Relaxed structures from a DFT study of a Si dangling bond (backed by two Si and one Ge, a centre of the Pb family) near the interface of SiO2 on Si0.75Ge0.25(001) strained to Si

They can include metastable forms and reference structures, such as a clean host or a free molecule. Learned potentials proposed many of the starting structures, and made any amorphous part.

A reaction's end (Ge20H7O70Si113, net moment 1 μB), relaxed in r2SCAN:
210
Lattice="10.8886 0 0 0 10.8886 0 0.5327 0.1803 30.2467" pbc="T T T"
O 2.827 8.206 0.147
O 8.339 2.718 0.245
Si 4.419 4.121 0.645
Si 1.671 7.112 0.6
Si 3.946 9.328 0.633
Si 1.296 1.292 0.714
Si 7.264 1.574 0.769
Si 9.453 3.786 0.841
Si 7.468 7.386 0.765
Si 9.156 9.111 0.755
Si 2.827 5.424 1.847
Si 5.593 8.214 1.942
Si 2.838 0.048 1.972
Si 8.335 5.532 1.971
Si 0.11 8.212 1.971
Si 5.698 2.777 2.059
Si 8.307 10.858 2.099
Si 0.06 2.617 2.179
Si 4.228 1.411 3.325
Si 1.518 4.079 3.316
Si 4.219 6.786 3.259
Si 1.485 9.562 3.346
Si 7.015 4.16 3.401
Si 9.715 6.814 3.377
Si 6.867 9.558 3.407
Si 9.628 1.288 3.523
Si 2.891 2.769 4.704
Ge 5.548 5.457 4.744
Si 2.885 8.179 4.65
Si 8.312 8.196 4.704
Si 8.325 2.765 4.779
Ge 0.153 5.415 4.757
Ge 0.141 10.83 4.843
Ge 5.521 10.915 4.786
Ge 1.551 6.84 6.127
Ge 6.964 6.851 6.146
Si 4.169 9.503 6.138
Ge 1.542 1.406 6.152
Ge 6.944 1.416 6.173
Si 4.204 4.085 6.152
Si 9.676 4.064 6.178
Si 9.623 9.483 6.186
Si 5.557 2.763 7.543
Si 2.881 5.447 7.535
Si 8.319 5.433 7.518
Si 5.555 8.2 7.526
Si 11.013 8.158 7.523
Si 2.865 10.874 7.528
Si 8.305 10.887 7.539
Si 0.137 2.731 7.553
Si 4.204 1.382 8.869
Si 9.647 1.377 8.905
Si 1.525 4.072 8.887
Si 6.965 4.083 8.889
Si 4.213 6.834 8.901
Si 9.664 6.799 8.877
Si 1.495 9.514 8.873
Si 6.932 9.538 8.891
Si 8.306 8.165 10.209
Si 2.889 2.735 10.252
Si 8.311 2.747 10.274
Ge 5.578 5.432 10.272
Ge 11.014 5.406 10.261
Si 2.859 8.202 10.256
Ge 5.546 10.915 10.269
Ge 11 10.854 10.273
Si 9.61 9.47 11.633
Ge 1.535 1.371 11.66
Ge 6.923 1.419 11.712
Si 4.226 4.055 11.672
Si 9.659 4.065 11.687
Ge 1.53 6.795 11.667
Ge 6.982 6.83 11.68
Si 4.168 9.57 11.662
Si 11.041 2.726 13.021
Si 2.925 5.411 13.041
Si 10.932 8.101 12.987
Si 5.553 8.237 12.968
Si 8.272 10.818 12.985
Si 5.528 2.78 13.142
Si 8.334 5.421 13.076
Si 2.861 10.897 13.107
Si 9.642 1.302 14.261
Si 4.279 6.867 14.337
Si 1.419 9.433 14.287
Si 1.558 4.054 14.379
Si 6.9 9.514 14.388
Si 4.169 1.422 14.531
Si 6.966 4.128 14.479
Si 9.638 6.801 14.473
Si 10.862 10.696 15.574
Si 8.348 2.637 15.674
Si 2.779 8.109 15.652
Ge 11.088 5.413 15.778
Ge 5.754 5.721 15.824
Si 8.247 8.193 15.782
Ge 5.599 10.919 15.85
Si 3.016 2.978 15.909
O 1.078 0.724 16.473
Si 10.036 3.637 16.924
Si 4.058 9.496 16.98
Si 7.294 1.149 17.142
Si 4.196 4.592 17.068
Si 1.799 6.55 17.115
Si 9.376 9.719 17.073
H 2.081 10.979 17.182
Si 0.75 2.044 17.439
O 2.295 2.576 17.417
Ge 6.934 7.146 17.485
O 8.354 10.886 17.648
O 3.013 5.586 17.652
O 2.863 10.559 17.798
O 5.003 3.952 18.333
H 9.675 3.963 18.319
H 3.204 0.377 18.371
O 1.097 7.208 18.43
O 9.981 8.954 18.398
O 6.784 1.988 18.451
Si 5.36 8.533 18.621
O 11.176 1.319 18.807
Si 6.311 3.397 19.096
O 7.546 4.456 19.134
O 9.582 6.406 19.187
Si 10.619 7.665 19.156
Si 8 6.012 19.374
O 5.882 9.875 19.441
O 4.756 7.532 19.775
Si 10.878 1.285 20.39
O 5.828 3.125 20.6
O 11.027 8.148 20.645
O 9.287 1.215 20.732
Si 5.607 10.432 20.946
O 0.659 10.799 20.949
O 4.608 0.817 20.965
O 0.63 2.63 20.975
O 7.725 6.319 20.958
O 3.231 2.993 21.224
Si 4.554 7.685 21.384
Si 4.691 2.369 21.455
Si 10.898 9.453 21.592
O 6.999 10.926 21.567
O 1.571 4.99 21.664
O 3.03 7.284 21.727
Si 8.56 0.267 21.842
Si 1.772 3.374 21.833
O 4.901 9.227 21.773
O 9.312 9.721 21.822
O 5.525 6.711 22.218
Si 7.016 6.12 22.41
Si 2.32 6.101 22.574
O 6.967 4.559 22.86
O 5.19 2.534 22.986
O 0.75 9.191 22.991
O 8.728 0.95 23.284
O 1.564 2.84 23.336
O 3.469 5.274 23.357
O 7.734 6.967 23.587
O 1.334 6.734 23.674
Si 6.19 3.504 23.827
H 2.003 3.264 24.083
Si 0.657 8.109 24.187
O 10.017 7.791 24.514
Si 8.084 1.21 24.738
O 7.196 2.562 24.663
O 5.33 4.364 24.893
Si 3.916 5.133 24.897
Si 8.584 7.231 24.943
O 7.178 10.807 25.152
O 2.74 4.218 25.546
O 1.381 8.689 25.486
O 4.046 6.586 25.572
O 8.736 5.824 25.742
O 9.317 1.456 25.751
O 7.93 8.365 25.904
O 5.42 8.851 25.963
H 2.86 10.636 26.126
Si 6.87 9.566 26.164
O 0.755 2.704 26.399
Si 4.532 7.679 26.67
Si 2.15 9.475 26.673
Si 10.15 2.252 26.881
Si 2.032 3.582 26.858
O 9.35 3.627 27.217
Si 8.973 5.208 27.225
O 3.229 8.411 27.294
O 3.123 2.637 27.577
O 5.287 4.18 27.652
O 6.93 10.2 27.657
O 1.633 4.808 27.818
O 5.394 6.858 27.776
O 1.079 9.986 27.772
O 10.188 6.049 27.92
O 5.383 1.471 27.967
O 7.601 5.391 28.049
O 10.336 1.208 28.109
Si 4.575 2.842 28.255
Si 6.021 5.469 28.339
Si 6.159 0.257 28.727
Si 0.583 5.556 28.792
Si 11.019 10.79 28.808
O 9.919 9.765 29.418
O 1.384 6.76 29.51
O 5.102 10.22 29.534
H 7.72 7.335 29.575
O 7.229 0.957 29.704
O 4.431 3.135 29.841
O 10.918 4.476 29.846
O 5.777 5.379 29.942
H 2.354 2.423 29.977
O 0.971 0.367 30.1

A reaction's end (Ge20H7O70Si113, net moment 1 μB), relaxed in r2SCAN:
210
Lattice="10.8886 0 0 0 10.8886 0 0.5327 0.1803 30.2467" pbc="T T T"
O 8.338 2.712 0.244
O 2.827 8.199 0.151
Si 4.412 4.119 0.627
Si 1.669 7.104 0.594
Si 3.947 9.322 0.628
Si 1.29 1.284 0.703
Si 9.153 9.105 0.745
Si 7.26 1.567 0.756
Si 9.452 3.781 0.837
Si 7.462 7.381 0.757
Si 2.825 5.418 1.844
Si 5.592 8.207 1.941
Si 2.836 0.045 1.964
Si 5.691 2.774 2.044
Si 8.331 5.528 1.965
Si 0.107 8.206 1.963
Si 8.302 10.853 2.091
Si 0.057 2.609 2.176
Si 4.224 1.409 3.319
Si 1.512 4.074 3.315
Si 4.215 6.779 3.257
Si 1.481 9.559 3.338
Si 7.008 4.154 3.392
Si 9.711 6.81 3.373
Si 6.863 9.556 3.406
Si 9.623 1.28 3.518
Si 2.882 8.179 4.649
Si 2.888 2.766 4.708
Ge 5.546 5.451 4.741
Si 8.309 8.192 4.708
Ge 5.519 0.029 4.784
Si 8.321 2.762 4.776
Ge 0.151 5.416 4.756
Ge 0.137 10.825 4.839
Ge 1.532 1.401 6.148
Ge 1.547 6.842 6.124
Ge 6.957 6.844 6.143
Si 4.165 9.508 6.136
Ge 6.94 1.417 6.173
Si 4.202 4.084 6.155
Si 9.673 4.066 6.176
Si 9.623 9.482 6.19
Si 8.316 5.436 7.522
Si 2.88 5.457 7.536
Si 5.556 8.201 7.522
Si 11.017 8.158 7.532
Si 2.858 10.881 7.531
Si 8.305 10.895 7.541
Si 0.138 2.733 7.553
Si 5.56 2.764 7.55
Si 4.198 1.389 8.876
Si 9.647 1.381 8.914
Si 1.525 4.08 8.887
Si 6.961 4.09 8.903
Si 4.217 6.839 8.906
Si 9.666 6.794 8.884
Si 1.49 9.523 8.886
Si 6.93 9.542 8.887
Si 8.307 8.17 10.216
Si 2.893 2.757 10.267
Si 8.312 2.754 10.299
Ge 5.581 5.447 10.291
Ge 11.014 5.4 10.278
Si 2.865 8.21 10.274
Ge 5.547 10.917 10.269
Ge 11.006 10.872 10.29
Si 9.603 9.488 11.638
Ge 1.535 1.398 11.668
Ge 6.907 1.424 11.715
Si 4.227 4.081 11.701
Si 9.668 4.061 11.723
Ge 1.531 6.794 11.669
Ge 6.988 6.84 11.694
Si 4.184 9.578 11.68
Si 10.949 8.118 12.985
Si 5.571 8.242 13.001
Si 8.248 10.835 13.001
Si 11.042 2.704 13.079
Si 2.923 5.446 13.082
Si 8.342 5.442 13.102
Si 2.878 10.944 13.104
Si 5.544 2.789 13.169
Si 1.458 9.451 14.248
Si 9.629 1.259 14.299
Si 1.558 4.069 14.416
Si 4.289 6.901 14.388
Si 6.889 9.54 14.429
Si 6.991 4.131 14.509
Si 9.665 6.824 14.486
Si 4.179 1.439 14.572
Si 8.392 2.649 15.716
Si 2.807 8.197 15.681
Ge 11.088 5.434 15.808
Si 8.288 8.231 15.798
Si 10.992 10.61 15.753
Ge 5.778 5.734 15.85
Ge 5.563 10.91 15.899
Si 3.017 2.995 15.969
O 0.975 1.038 16.197
H 0.706 9.546 16.76
Si 10.056 3.674 17.001
Si 7.247 1.193 17.146
Si 4.178 4.65 17.104
Si 1.783 6.636 17.103
Si 3.953 9.612 17.129
Si 9.327 9.78 17.182
Si 0.775 2.055 17.438
O 2.297 2.644 17.466
Ge 6.969 7.169 17.493
O 2.999 5.671 17.645
O 8.274 10.923 17.711
O 2.916 10.592 17.972
H 9.607 4.063 18.346
O 6.708 2.053 18.425
O 4.964 4.057 18.404
O 1.044 7.287 18.401
O 9.837 8.981 18.525
Si 5.362 8.539 18.607
H 3.3 0.265 18.655
O 11.15 1.21 18.727
Si 6.271 3.446 19.121
O 7.52 4.485 19.171
O 9.59 6.412 19.236
Si 10.591 7.7 19.194
Si 8.005 6.031 19.4
O 5.919 9.858 19.449
O 4.802 7.511 19.771
Si 10.893 1.252 20.32
O 5.818 3.127 20.623
O 9.307 1.199 20.706
O 11.047 8.153 20.679
O 0.654 2.627 20.84
Si 5.631 10.414 20.947
O 4.628 0.797 20.977
O 7.722 6.341 20.983
O 0.685 10.805 20.954
O 3.23 2.963 21.247
Si 4.567 7.671 21.371
Si 4.692 2.347 21.469
O 1.576 4.986 21.597
Si 10.928 9.468 21.613
O 7.021 10.914 21.571
O 3.035 7.277 21.699
Si 8.58 0.276 21.836
Si 1.746 3.365 21.766
O 4.922 9.208 21.773
O 9.345 9.739 21.865
O 5.507 6.685 22.231
Si 7.003 6.113 22.423
Si 2.313 6.089 22.525
O 6.971 4.55 22.869
O 5.194 2.511 23.002
O 0.782 9.206 23.016
O 8.723 0.997 23.267
O 1.449 2.851 23.266
O 3.446 5.256 23.329
O 1.319 6.715 23.627
O 7.7 6.962 23.613
Si 6.185 3.497 23.832
H 1.895 3.256 24.017
Si 0.657 8.084 24.171
O 10.01 7.773 24.476
Si 8.082 1.218 24.726
O 7.185 2.566 24.691
O 5.312 4.365 24.884
Si 3.896 5.131 24.867
Si 8.585 7.226 24.94
O 7.192 10.799 25.135
O 2.722 4.222 25.528
O 4.031 6.586 25.544
O 1.362 8.61 25.508
O 9.313 1.448 25.748
O 8.746 5.821 25.746
O 7.954 8.366 25.913
O 5.436 8.836 25.937
Si 6.882 9.561 26.145
H 2.818 10.605 26.067
O 0.754 2.695 26.386
Si 4.537 7.67 26.639
Si 2.14 9.445 26.654
Si 2.029 3.578 26.838
Si 10.151 2.244 26.872
O 9.357 3.62 27.222
Si 8.976 5.2 27.225
O 3.248 8.415 27.281
O 3.122 2.633 27.557
O 5.296 4.164 27.643
O 6.924 10.195 27.642
O 5.397 6.843 27.746
O 1.63 4.793 27.815
O 1.087 9.969 27.768
O 10.186 6.042 27.93
O 5.372 1.459 27.966
O 10.344 1.198 28.101
O 7.605 5.381 28.053
Si 4.571 2.834 28.241
Si 6.021 5.46 28.321
Si 6.158 0.247 28.715
Si 0.586 5.546 28.788
Si 11.023 10.778 28.795
O 9.919 9.757 29.411
O 1.39 6.75 29.505
O 5.111 10.209 29.534
H 7.711 7.331 29.568
O 7.23 0.95 29.692
O 4.419 3.133 29.828
O 10.927 4.471 29.854
O 5.764 5.381 29.927
H 2.345 2.417 29.967
O 0.97 0.352 30.095

A reaction's end (Ge20H7O70Si113, net moment 1 μB), relaxed in r2SCAN:
210
Lattice="10.8886 0 0 0 10.8886 0 0.5327 0.1803 30.2467" pbc="T T T"
O 2.827 8.213 0.137
O 8.34 2.725 0.233
Si 4.412 4.131 0.626
Si 1.668 7.118 0.581
Si 3.948 9.335 0.614
Si 1.293 1.296 0.697
Si 7.261 1.582 0.747
Si 7.465 7.394 0.745
Si 9.154 9.119 0.734
Si 9.455 3.794 0.822
Si 2.823 5.432 1.833
Si 5.593 8.22 1.926
Si 2.839 0.056 1.955
Si 5.696 2.786 2.038
Si 8.335 5.54 1.951
Si 0.109 8.22 1.952
Si 8.303 10.867 2.079
Si 0.06 2.626 2.164
Si 4.217 6.792 3.243
Si 4.228 1.42 3.309
Si 1.514 4.088 3.305
Si 1.484 9.57 3.328
Si 7.014 4.167 3.382
Si 9.714 6.822 3.36
Si 6.865 9.568 3.392
Si 9.626 1.294 3.503
Si 2.885 8.189 4.637
Si 2.89 2.777 4.694
Ge 0.153 5.428 4.745
Ge 5.548 5.464 4.727
Si 8.311 8.204 4.693
Ge 5.523 0.04 4.772
Si 8.325 2.773 4.764
Ge 0.138 10.838 4.825
Ge 1.535 1.412 6.134
Si 4.205 4.096 6.14
Ge 1.55 6.852 6.114
Ge 6.959 6.857 6.128
Si 4.17 9.516 6.122
Ge 6.945 1.427 6.16
Si 9.677 4.076 6.163
Si 9.624 9.494 6.174
Si 0.142 2.743 7.541
Si 5.563 2.774 7.534
Si 8.318 5.447 7.504
Si 2.884 5.464 7.525
Si 5.559 8.211 7.511
Si 11.018 8.171 7.515
Si 2.862 10.889 7.513
Si 8.307 10.904 7.53
Si 4.202 1.396 8.854
Si 9.654 1.387 8.9
Si 1.528 4.086 8.878
Si 6.965 4.101 8.884
Si 4.22 6.848 8.893
Si 9.666 6.807 8.865
Si 1.495 9.532 8.869
Si 6.931 9.552 8.879
Si 8.31 8.18 10.204
Si 2.898 2.754 10.252
Si 8.315 2.764 10.276
Ge 11.018 5.42 10.257
Ge 5.588 5.457 10.274
Si 2.865 8.218 10.259
Ge 5.542 10.928 10.257
Ge 11.016 10.879 10.277
Si 9.62 9.488 11.623
Ge 1.549 1.391 11.667
Ge 6.911 1.433 11.69
Si 4.235 4.082 11.674
Si 9.669 4.082 11.691
Ge 1.53 6.807 11.658
Ge 6.99 6.85 11.682
Si 4.178 9.586 11.668
Si 11.056 2.742 13.037
Si 10.955 8.12 12.992
Si 5.566 8.254 12.983
Si 8.255 10.841 12.964
Si 5.552 2.801 13.146
Si 2.929 5.445 13.05
Si 8.346 5.45 13.084
Si 2.873 10.924 13.123
Si 9.63 1.308 14.24
Si 1.436 9.447 14.302
Si 1.57 4.081 14.401
Si 4.279 6.898 14.357
Si 6.904 9.548 14.396
Si 4.199 1.442 14.546
Si 6.985 4.157 14.492
Si 9.661 6.819 14.484
Si 10.915 10.764 15.577
Si 8.386 2.669 15.683
Si 2.825 8.183 15.695
Ge 11.102 5.436 15.813
Ge 5.78 5.764 15.838
Si 8.273 8.232 15.783
Si 3.039 2.994 15.938
Ge 5.599 10.935 15.876
O 1.093 0.874 16.326
Si 10.088 3.631 16.965
Si 7.307 1.181 17.13
Si 4.215 4.628 17.078
Si 1.826 6.605 17.119
Si 3.995 9.631 17.054
Si 9.416 9.773 17.065
Si 0.824 2.019 17.439
O 2.329 2.642 17.438
Ge 6.944 7.212 17.493
O 8.381 10.928 17.634
O 3.033 5.63 17.651
O 5.018 4.003 18.35
H 9.654 3.993 18.328
O 6.806 2.033 18.431
O 9.992 8.982 18.388
O 1.123 7.249 18.454
Si 5.34 8.615 18.613
O 11.213 1.25 18.778
Si 6.318 3.421 19.103
O 7.545 4.49 19.156
O 9.598 6.435 19.189
Si 10.621 7.697 19.151
Si 8.009 6.046 19.373
O 5.95 9.897 19.46
H 2.323 8.776 19.745
O 4.833 7.538 19.758
O 2.88 9.562 19.782
H 2.325 10.246 20.18
Si 10.885 1.318 20.353
O 5.835 3.104 20.598
O 11.041 8.207 20.637
O 9.299 1.256 20.705
O 0.644 2.679 20.893
O 4.587 0.803 21.034
O 7.761 6.351 20.964
Si 5.617 10.447 20.952
O 0.654 10.85 20.996
O 3.24 3.01 21.226
Si 4.603 7.703 21.36
Si 4.692 2.366 21.461
O 6.995 0.131 21.561
O 1.593 5.03 21.611
Si 10.869 9.492 21.608
O 3.068 7.307 21.701
Si 8.554 0.325 21.819
Si 1.772 3.411 21.782
O 5.027 9.204 21.816
O 9.286 9.763 21.802
O 5.525 6.67 22.193
Si 7.026 6.124 22.398
Si 2.346 6.125 22.536
O 7.005 4.562 22.852
O 5.187 2.566 22.993
O 0.713 9.219 23.007
O 8.752 0.995 23.268
O 1.503 2.89 23.284
O 3.468 5.279 23.338
O 1.355 6.76 23.634
O 7.718 6.98 23.59
Si 6.204 3.525 23.818
H 1.973 3.28 24.029
Si 0.655 8.107 24.178
O 10.024 7.755 24.509
Si 8.092 1.229 24.719
O 7.197 2.576 24.667
O 5.351 4.403 24.88
Si 3.924 5.147 24.872
Si 8.579 7.23 24.936
O 7.196 10.814 25.126
O 2.757 4.222 25.529
O 1.372 8.677 25.488
O 4.037 6.601 25.553
O 9.319 1.461 25.745
O 8.715 5.824 25.742
O 7.947 8.378 25.899
O 5.433 8.857 25.937
Si 6.882 9.577 26.136
H 2.846 10.642 26.094
O 0.757 2.716 26.377
Si 4.539 7.69 26.643
Si 2.152 9.478 26.656
Si 2.035 3.593 26.832
Si 10.156 2.26 26.866
O 9.355 3.632 27.216
Si 8.967 5.21 27.22
O 3.245 8.43 27.278
O 3.114 2.645 27.568
O 5.282 4.186 27.64
O 6.929 10.214 27.632
O 1.63 4.819 27.794
O 5.402 6.866 27.75
O 1.093 9.991 27.768
O 10.18 6.056 27.915
O 5.374 1.478 27.956
O 10.352 1.219 28.098
O 7.6 5.385 28.058
Si 4.568 2.849 28.24
Si 6.017 5.476 28.321
Si 6.159 0.264 28.704
Si 0.583 5.562 28.771
Si 11.024 10.796 28.792
O 9.918 9.772 29.4
O 1.384 6.766 29.493
O 5.109 10.224 29.519
H 7.715 7.344 29.555
O 7.229 0.965 29.684
O 4.425 3.142 29.828
O 10.928 4.482 29.834
O 5.76 5.396 29.926
H 2.348 2.422 29.955
O 0.964 0.365 30.098

A reaction's end (Ge20H7O70Si113, net moment 1 μB), relaxed in r2SCAN:
210
Lattice="10.8886 0 0 0 10.8886 0 0.5327 0.1803 30.2467" pbc="T T T"
O 2.823 8.203 0.147
O 8.337 2.715 0.23
Si 4.413 4.108 0.628
Si 1.672 7.102 0.588
Si 3.944 9.326 0.618
Si 1.283 1.289 0.688
Si 7.261 1.57 0.745
Si 7.457 7.384 0.736
Si 9.154 9.104 0.727
Si 9.454 3.775 0.833
Si 2.821 5.415 1.832
Si 2.828 0.052 1.948
Si 8.327 5.532 1.943
Si 0.103 8.207 1.949
Si 5.587 8.209 1.925
Si 5.694 2.772 2.042
Si 8.3 10.854 2.074
Si 0.047 2.6 2.173
Si 4.205 6.785 3.24
Si 4.213 1.418 3.306
Si 1.498 4.079 3.299
Si 1.47 9.569 3.321
Si 7.003 4.165 3.378
Si 9.697 6.819 3.356
Si 6.852 9.564 3.386
Si 9.607 1.282 3.51
Si 2.869 8.187 4.629
Si 2.874 2.777 4.69
Ge 0.137 5.425 4.737
Ge 5.534 5.462 4.723
Si 8.294 8.204 4.689
Ge 5.506 0.038 4.764
Si 8.308 2.772 4.761
Ge 0.123 10.831 4.825
Ge 1.51 1.419 6.128
Si 4.183 4.102 6.134
Ge 1.527 6.857 6.104
Ge 6.935 6.864 6.123
Si 4.147 9.523 6.112
Ge 6.92 1.433 6.153
Si 9.655 4.082 6.156
Si 9.601 9.497 6.171
Si 5.537 2.782 7.526
Si 11.006 2.753 7.534
Si 2.859 5.474 7.515
Si 8.294 5.456 7.495
Si 5.532 8.221 7.502
Si 10.995 8.175 7.508
Si 2.836 10.898 7.501
Si 8.283 10.913 7.522
Si 4.168 1.409 8.842
Si 9.623 1.404 8.892
Si 1.498 4.104 8.869
Si 6.935 4.116 8.871
Si 9.637 6.82 8.857
Si 4.186 6.867 8.884
Si 1.466 9.545 8.857
Si 6.901 9.565 8.867
Si 2.867 2.773 10.239
Ge 10.987 5.439 10.25
Si 8.281 8.196 10.192
Ge 5.504 10.939 10.239
Si 8.281 2.784 10.266
Ge 5.559 5.48 10.257
Si 2.827 8.235 10.253
Ge 10.985 10.895 10.262
Ge 1.513 1.413 11.649
Si 9.583 9.515 11.61
Ge 6.86 1.457 11.665
Si 4.195 4.118 11.651
Si 9.632 4.106 11.681
Ge 1.478 6.84 11.658
Ge 6.956 6.873 11.669
Si 4.142 9.604 11.658
Si 8.206 10.87 12.932
Si 11.016 2.759 13.017
Si 2.884 5.475 13.031
Si 10.9 8.155 13.003
Si 5.53 8.272 12.973
Si 5.508 2.836 13.116
Si 8.312 5.481 13.075
Si 2.836 10.95 13.106
Si 9.572 1.333 14.208
Si 4.242 6.914 14.343
Si 1.396 9.488 14.3
Si 1.524 4.108 14.371
Si 6.871 9.578 14.373
Si 4.147 1.493 14.515
Si 6.95 4.173 14.466
Si 9.595 6.86 14.501
Si 10.852 10.808 15.554
Si 8.368 2.717 15.666
Si 2.796 8.21 15.67
Ge 5.627 0.149 15.803
Ge 11.073 5.473 15.784
Ge 5.736 5.755 15.814
Si 8.19 8.273 15.819
Si 2.982 3.033 15.917
O 0.981 1.002 16.245
Si 4.038 9.726 16.928
Si 10.034 3.706 16.969
Si 7.296 1.246 17.122
Si 4.17 4.642 17.072
Si 1.79 6.636 17.102
Si 9.373 9.813 17.076
Si 0.758 2.088 17.424
O 2.25 2.73 17.408
Ge 6.8 7.231 17.494
O 3.009 5.675 17.635
O 8.342 10.976 17.641
O 3.141 10.774 17.821
H 9.561 4.094 18.308
H 2.384 10.451 18.32
O 6.764 2.08 18.415
O 4.951 4.021 18.359
O 1.036 7.251 18.407
O 9.975 9.047 18.4
O 0.33 1.248 18.744
H 3.588 8.353 18.75
Si 5.106 8.407 18.79
Si 6.265 3.457 19.105
O 7.474 4.545 19.142
Si 10.573 7.73 19.146
O 9.497 6.509 19.163
Si 7.92 6.099 19.403
O 5.596 9.858 19.43
O 5.251 7.344 20.07
Si 10.929 1.303 20.334
O 5.824 3.123 20.607
O 11.013 8.192 20.634
O 9.34 1.268 20.687
O 0.692 2.674 20.858
Si 5.557 10.439 20.945
O 0.688 10.827 20.946
O 7.742 6.326 21.015
O 4.584 0.822 21.127
O 3.263 3.04 21.298
O 7.032 10.946 21.336
Si 4.71 2.389 21.512
O 1.613 5.051 21.619
Si 4.774 7.652 21.589
Si 10.895 9.495 21.587
Si 8.548 0.323 21.753
Si 1.771 3.426 21.791
O 3.208 7.271 21.764
O 9.316 9.787 21.815
O 5.015 9.231 21.892
Si 7.17 6.13 22.52
Si 2.394 6.119 22.555
O 5.678 6.758 22.581
O 5.254 2.594 23.026
O 7.113 4.564 22.958
O 0.717 9.216 22.995
O 8.606 1.024 23.201
O 1.441 2.917 23.286
O 3.484 5.236 23.362
O 1.409 6.786 23.641
O 8.058 6.974 23.577
Si 6.255 3.536 23.884
H 1.92 3.285 24.036
Si 0.778 8.159 24.209
Si 8.083 1.212 24.71
O 7.196 2.564 24.766
O 10.216 7.814 24.785
O 5.384 4.422 24.922
Si 3.94 5.13 24.899
Si 8.742 7.24 25.014
O 7.219 10.783 25.137
O 1.642 8.811 25.388
O 2.784 4.188 25.549
O 4.018 6.583 25.585
O 9.369 1.43 25.67
O 8.784 5.809 25.781
O 7.988 8.357 25.921
O 5.468 8.815 25.931
Si 6.91 9.545 26.146
H 2.993 10.728 26.311
O 0.783 2.678 26.363
Si 4.57 7.664 26.658
Si 2.265 9.517 26.699
Si 10.178 2.215 26.825
Si 2.051 3.557 26.841
O 9.379 3.58 27.205
Si 8.993 5.157 27.245
O 3.307 8.424 27.333
O 3.117 2.605 27.588
O 6.938 10.183 27.642
O 5.28 4.155 27.65
O 5.447 6.831 27.747
O 1.096 9.928 27.747
O 1.635 4.779 27.803
O 10.352 1.16 28.048
O 5.385 1.451 27.954
O 10.185 6.008 27.968
O 7.617 5.313 28.068
Si 4.574 2.816 28.249
Si 6.035 5.435 28.325
Si 6.166 0.239 28.706
Si 0.604 5.523 28.796
Si 11.038 10.758 28.765
O 9.931 9.749 29.395
O 1.404 6.737 29.499
H 7.702 7.335 29.547
O 5.11 10.209 29.524
O 7.232 0.946 29.686
O 4.435 3.108 29.839
O 10.966 4.444 29.869
O 5.767 5.369 29.93
H 2.337 2.447 29.977
O 0.986 0.361 30.054
